Relaxed surfaces of TiInTe2 (R-3m)

Miller indices refer to the conventional cell with roughly a = 4.0 Å, c = 24.0 Å. A slab's termination, or an adsorbate's site, needn't be the most stable one. Unless it was free, the lattice is the bulk crystal's, which may come from another functional.

A (10-17) slab (10 In, 20 Te and 10 Ti atoms), relaxed in r2SCAN+rVV10 with the first 14 atoms held:
40
Lattice="4.0591 0 0 0 22.5219 0 0 0 25.9132" pbc="T T F"
In 0 9.471 11.338
In 2.03 20.732 11.338
Te 2.03 7.082 12.167
Te 0 18.343 12.167
Ti 0 5.121 12.542
Ti 2.03 16.382 12.542
Te 2.03 3.16 12.917
Te 0 14.421 12.917
In 0 0.771 13.746
In 2.03 12.032 13.746
Te 0 9.643 14.576
Te 2.03 20.904 14.576
Ti 2.03 7.682 14.95
Ti 0 18.943 14.95
Te 2.03 1.921 7.388
Te 0 13.182 7.388
Te 0 9.462 8.122
Te 2.03 20.723 8.122
Ti 0 0.199 8.175
Ti 2.03 11.46 8.175
In 2.03 6.942 8.829
In 0 18.203 8.829
Te 0 4.52 9.76
Te 2.03 15.781 9.76
Ti 2.03 2.599 10.108
Ti 0 13.86 10.108
Te 0 0.67 10.771
Te 2.03 11.931 10.771
Te 0 5.704 15.204
Te 2.03 16.964 15.204
In 2.03 1.711 16.396
In 0 12.972 16.396
Ti 0 9.474 17.257
Ti 2.03 20.735 17.257
In 0 4.004 17.709
In 2.03 15.265 17.709
Te 2.03 7.647 17.755
Te 0 18.908 17.755
Te 0 0.066 18.053
Te 2.03 11.327 18.053

A (0001) slab (2 In, 4 Te and 2 Ti atoms, net moment 1 μB), relaxed in r2SCAN+rVV10 with the first 3 atoms held:
8
Lattice="4.0591 0 0 -2.0296 3.5153 0 0 0 27.89" pbc="T T F"
Ti 2.03 1.172 11.208
Te 0 0 12.824
In 0 2.344 15.066
In 0 0 7.429
Te 0 2.344 9.478
Te 2.03 1.172 17.272
Ti 0 0 18.947
Te 0 2.344 20.467

A (2 0 -2 11) slab (8 In, 16 Te and 8 Ti atoms, net moment 0.4 μB), relaxed in r2SCAN+rVV10 with the first 12 atoms held:
32
Lattice="4.0591 0 0 -2.0296 20.1061 0 0 0 24.9544" pbc="T T F"
In 2.03 11.224 10.86
Te 0 8.753 11.397
Ti 2.03 6.761 11.534
Te 0 4.769 11.671
In 2.03 2.298 12.209
Te 2.03 19.933 12.746
Ti 0 17.941 12.883
Te 2.03 15.949 13.02
In 0 13.477 13.557
Te 2.03 11.006 14.095
Ti 0 9.014 14.232
Te 2.03 7.022 14.369
Te 2.03 15.356 7.3
Te 2.03 11.559 7.645
Ti 0 13.56 7.924
In 0 9.037 8.096
Te 2.03 6.378 8.603
Te 2.03 2.531 9.031
Ti 0 4.524 9.102
In 2.03 19.936 9.317
Ti 2.03 15.581 10.062
Te 0 17.565 10.077
Te 0 13.658 10.572
In 0 3.061 14.977
Ti 2.03 19.587 15.409
Te 0 17.725 15.731
In 2.03 14.811 16.265
Te 2.03 1.221 16.404
In 2.03 5.07 16.676
Ti 2.03 10.747 16.735
Te 0 8.895 17.069
Te 0 12.593 17.425

A (2 0 -2 11) slab (16 In, 32 Te and 16 Ti atoms, net moment 0.8 μB), relaxed in r2SCAN+rVV10 with the first 22 atoms held:
64
Lattice="8.1183 0 0 -2.0296 20.1061 0 0 0 25.4917" pbc="T T F"
Te 2.03 7.022 10.86
Te 6.089 7.022 10.86
In 0 4.551 11.397
In 4.059 4.551 11.397
Te 2.03 2.08 11.934
Te 6.089 2.08 11.934
Ti 0 0.088 12.071
Ti 4.059 0.088 12.071
Te 0 18.202 12.209
Te 4.059 18.202 12.209
In 2.03 15.731 12.746
In 6.089 15.731 12.746
Te 0 13.26 13.283
Te 4.059 13.26 13.283
Ti 2.03 11.268 13.42
Ti 6.089 11.268 13.42
Te 0 9.276 13.557
Te 4.059 9.276 13.557
In 2.03 6.805 14.095
In 6.089 6.805 14.095
Te 0 4.334 14.632
Te 4.059 4.334 14.632
In 6.379 10.978 7.484
Te 0 8.534 7.752
Te 4.076 8.801 7.757
Te 4.08 4.744 8.07
Te 0.018 4.955 8.081
Ti 2.227 6.787 8.251
Ti 5.932 6.791 8.274
In 6.248 2.243 8.696
In 1.888 2.285 8.655
In 4.149 13.185 9.074
Te 2.035 19.833 9.113
In -0.144 13.386 9.182
Te 6.095 19.629 9.158
Te 6.095 15.973 9.524
Te 2.045 15.79 9.588
Ti 0.16 17.873 9.638
Ti 3.912 17.881 9.631
Te 2.019 11.129 10.547
Ti 0.117 9.062 10.603
Ti 3.913 9.06 10.626
Te 6.076 10.962 10.601
Te 4.098 0.321 14.89
Te 8.075 0.312 14.889
Ti 2.031 2.313 14.876
Ti 6.089 2.358 15.007
In 0.133 16.879 15.482
In 3.912 17.215 15.633
Ti 4.191 13.15 15.936
Ti -0.128 13.166 15.946
Te 6.089 11.199 16.307
Te 2.027 11.366 16.289
Te 2.053 14.865 16.734
Te 6.057 15.06 16.673
In 0.105 8.683 16.821
In 3.945 8.688 16.832
In -0.022 19.599 17.069
Ti -0.071 4.312 17.246
Ti 4.125 4.306 17.247
Te 6.086 6.295 17.57
Te 2.025 2.509 17.744
Te 2.028 6.16 17.692
Te 6.089 2.435 17.785

A (1 1 -2 12) slab (16 In, 32 Te and 16 Ti atoms, net moment 1.4 μB), relaxed in r2SCAN+rVV10 with the first 34 atoms held:
64
Lattice="7.0306 0 0 -2.3435 22.3996 0 0 0 29.8536" pbc="T T F"
Te 2.344 9.941 12.49
Te 4.687 21.14 12.49
In 5.859 1.756 12.716
Ti 3.515 7.356 12.716
In 1.172 12.956 12.716
Ti -1.172 18.556 12.716
Te 4.687 4.771 12.943
Te 0 15.971 12.943
Te 5.859 8.469 13.888
Te 1.172 19.669 13.888
In 2.344 0.285 14.115
Ti 0 5.885 14.115
In 4.687 11.485 14.115
Ti 2.344 17.084 14.115
Te 1.172 3.3 14.341
Te 3.515 14.5 14.341
Te 2.344 6.998 15.286
Te 4.687 18.198 15.286
Ti 3.515 4.413 15.513
In 1.172 10.013 15.513
Ti -1.172 15.613 15.513
In 3.515 21.213 15.513
Te 4.687 1.829 15.739
Te 0 13.028 15.739
Te 5.859 5.527 16.685
Te 1.172 16.727 16.685
Ti 0 2.942 16.911
In 4.687 8.542 16.911
Ti 2.344 14.142 16.911
In 0 19.742 16.911
Te 1.172 0.357 17.137
Te 3.515 11.557 17.137
Te 2.344 4.056 18.083
Te 4.687 15.256 18.083
Te 4.993 10.964 7.563
Te 1.348 8.69 8.803
Ti 0.16 10.991 9.038
In 5.05 13.684 9.142
Te 2.109 12.732 9.611
Ti 3.467 10.17 9.902
In 0.982 16.341 9.945
Te 4.698 7.646 10.197
Te 0.397 19.298 10.305
Ti -0.032 8.687 11.309
Te 5.815 11.33 11.288
Te 3.704 17.058 11.524
Te 1.186 6.184 11.639
Ti 2.649 19.444 11.741
Ti 3.42 1.711 17.974
In 3.085 19.2 17.974
Te 0.1 10.206 18.395
Ti -1.31 12.682 18.407
In 1.226 7.125 18.509
In -1.303 17.841 19.115
Te 5.631 1.999 19.425
Te 1.137 13.775 19.472
In 4.967 4.93 19.712
Ti 2.547 11.214 19.767
In 1.7 16.833 19.754
Te 3.763 8.658 20.021
Ti 5.713 10.394 20.62
Te 4.545 12.745 21.003
Te 0.905 10.461 22.107
In 0.258 13.356 22.49

A (1 0 -1 10) slab (12 In, 24 Te and 12 Ti atoms), relaxed in r2SCAN+rVV10 with the first 20 atoms held:
48
Lattice="4.0591 0 0 0 28.0595 0 0 0 25.7778" pbc="T T F"
Te 0 1.068 10.695
Te 0 15.098 10.695
Te 2.03 7.74 11.216
Te 2.03 21.77 11.216
Ti 0 5.872 11.922
In 2.03 12.887 11.922
Ti 0 19.902 11.922
In 2.03 26.917 11.922
Te 2.03 4.004 12.628
Te 2.03 18.034 12.628
Te 0 10.676 13.15
Te 0 24.706 13.15
In 0 1.793 13.856
Ti 2.03 8.808 13.856
In 0 15.823 13.856
Ti 2.03 22.838 13.856
Te 0 6.94 14.561
Te 0 20.97 14.561
Te 2.03 13.612 15.083
Te 2.03 27.642 15.083
Te 2.03 1.742 7.134
Te 2.03 15.772 7.134
Ti 0 0.19 8.23
In 2.03 6.851 8.223
Ti 0 14.22 8.23
In 2.03 20.881 8.223
Te 2.03 12.238 8.597
Te 2.03 26.268 8.597
Te 0 4.734 9.285
Te 0 18.764 9.285
Ti 2.03 2.758 9.722
Ti 2.03 16.788 9.722
In 0 10.07 9.866
In 0 24.1 9.866
In 2.03 4.61 15.912
In 2.03 18.64 15.912
Ti 0 11.922 16.056
Ti 0 25.951 16.056
Te 2.03 9.946 16.493
Te 2.03 23.976 16.493
Te 0 2.442 17.181
Te 0 16.472 17.181
Ti 2.03 0.46 17.548
Ti 2.03 14.49 17.548
In 0 7.829 17.554
In 0 21.859 17.554
Te 0 12.938 18.643
Te 0 26.968 18.643
